Relaxed structures: In0.625Ga0.375As0.875Sb0.125/In0.375Al0.625As0.6875Sb0.3125 on In0.25Al0.75As(001)

Each layer is strained to the substrate's lattice, and an alloy is one quasirandom cell.

Bulk In0.625Ga0.375As0.875Sb0.125, strained in its (001) plane (14 As, 6 Ga, 10 In and 2 Sb atoms), relaxed in r2SCAN+rVV10:
32
Lattice="8.1614 0 0 0 8.1614 0 0 0 12.389" pbc="T T T"
In 0.043 4.129 0.841
In 4.045 4.131 0.841
In 0.043 8.124 0.878
In 4.049 8.123 0.864
As 6.111 4.195 2.418
As 6.108 8.053 2.411
As 2.059 4.081 2.533
As 2.066 8.16 2.52
Ga 2.083 2.02 3.908
In 6.075 2.03 3.895
Ga 2.072 6.139 3.902
Ga 6.078 6.14 3.898
As 8.157 6.178 5.195
As 0.103 1.979 5.293
As 4.069 6.154 5.379
As 3.973 2.003 5.48
In 0.045 4.11 6.719
Ga 4.031 4.108 6.76
In 0.032 8.122 6.935
Ga 4.041 8.126 6.934
Sb 6.046 4.066 8.356
As 6.024 8.158 8.377
Sb 2.111 4.173 8.491
As 2.13 8.066 8.5
In 2.062 1.956 10.106
In 6.094 1.955 10.092
Ga 2.074 6.207 10.084
In 6.105 6.191 10.078
As 3.982 6.15 11.584
As 0.112 6.156 11.55
As 4.084 2.027 11.719
As 8.155 2.02 11.685

A superlattice of the two layers (15 Al, 37 As, 9 Ga, 24 In and 11 Sb atoms), relaxed in r2SCAN:
96
Lattice="8.1614 0 0 0 8.1614 0 0 0 37.0545" pbc="T T T"
In 8.148 4.16 0.839
In 0.019 8.095 0.836
In 4.083 4.242 0.943
In 4.055 8.035 0.876
As 6.115 8.034 2.425
As 2.023 4.117 2.528
As 6.133 4.217 2.504
As 2.042 8.125 2.496
Ga 2.077 2.016 3.872
In 6.071 2.013 3.905
Ga 2.044 6.144 3.932
Ga 6.096 6.16 3.957
As 0.111 1.973 5.289
As 8.159 6.188 5.256
As 4.059 6.158 5.39
As 3.958 1.999 5.469
In 0.049 4.093 6.736
Ga 4.025 4.103 6.757
Ga 4.035 8.13 6.936
In 0.035 8.143 6.966
Sb 6.037 4.058 8.361
As 6.015 8.16 8.387
Sb 2.119 4.17 8.503
As 2.138 8.072 8.509
In 2.069 1.952 10.113
In 6.084 1.951 10.105
Ga 2.085 6.213 10.085
In 6.1 6.187 10.084
As 0.12 6.157 11.541
As 3.98 6.162 11.607
As 4.078 2.005 11.736
As 8.158 2.009 11.674
In 0.065 4.122 13.202
In 4.03 4.119 13.219
In 0.049 8.12 13.261
In 4.046 8.124 13.304
As 6.123 4.185 14.742
As 6.137 8.053 14.818
As 2.038 0.003 14.95
As 2.055 4.06 14.922
Ga 6.109 6.095 16.244
In 6.125 2.06 16.257
Ga 2.065 6.115 16.29
Ga 2.058 2.025 16.35
As 8.149 6.053 17.601
As 4.108 6.122 17.704
As 4.029 2.002 17.84
As 0.077 2.082 17.781
Al 0.021 4.132 19.08
Al 4.075 4.102 19.12
Al 4.161 8.1 19.215
In 8.103 8.075 19.255
Sb 2.027 4.231 20.725
Sb 6.147 4.173 20.696
As 6.015 8.013 20.817
Sb 2.15 8.047 20.871
In 6.149 1.965 22.318
In 1.965 2.103 22.431
Al 6.101 6.154 22.423
Al 2.06 6.086 22.566
As 4.116 6.008 23.915
As 8.13 6.129 23.853
As 8.108 2.022 24.019
Sb 4.098 2.134 24.117
In 8.136 4.116 25.555
Al 4.099 4.239 25.609
In 4.084 8.008 25.591
In -0.001 8.117 25.572
As 2.146 4.136 27.087
As 6.01 4.142 27.104
As 2.051 8.12 27.192
As 6.115 8.124 27.197
Al 2.179 2.057 28.466
Al 5.997 2.07 28.452
Al 2.074 6.111 28.573
Al 6.095 6.107 28.566
Sb 8.157 2.121 29.917
As 8.157 6.048 29.862
As 4.102 2.017 30.022
As 4.095 6.141 30.008
Al 4.089 4.093 31.381
Al 0.002 4.23 31.435
In 8.081 8.042 31.524
Al 4.166 8.141 31.48
Sb 2.05 4.222 33.016
Sb 6.119 4.2 33.024
As 6.014 8.021 33.098
Sb 2.132 8.086 33.123
In 6.19 1.965 34.61
In 1.921 2.106 34.74
Al 6.086 6.189 34.734
Al 2.064 6.118 34.816
As 8.146 6.136 36.134
As 4.088 6.114 36.173
As 8.097 2.041 36.381
Sb 4.099 2.08 36.363
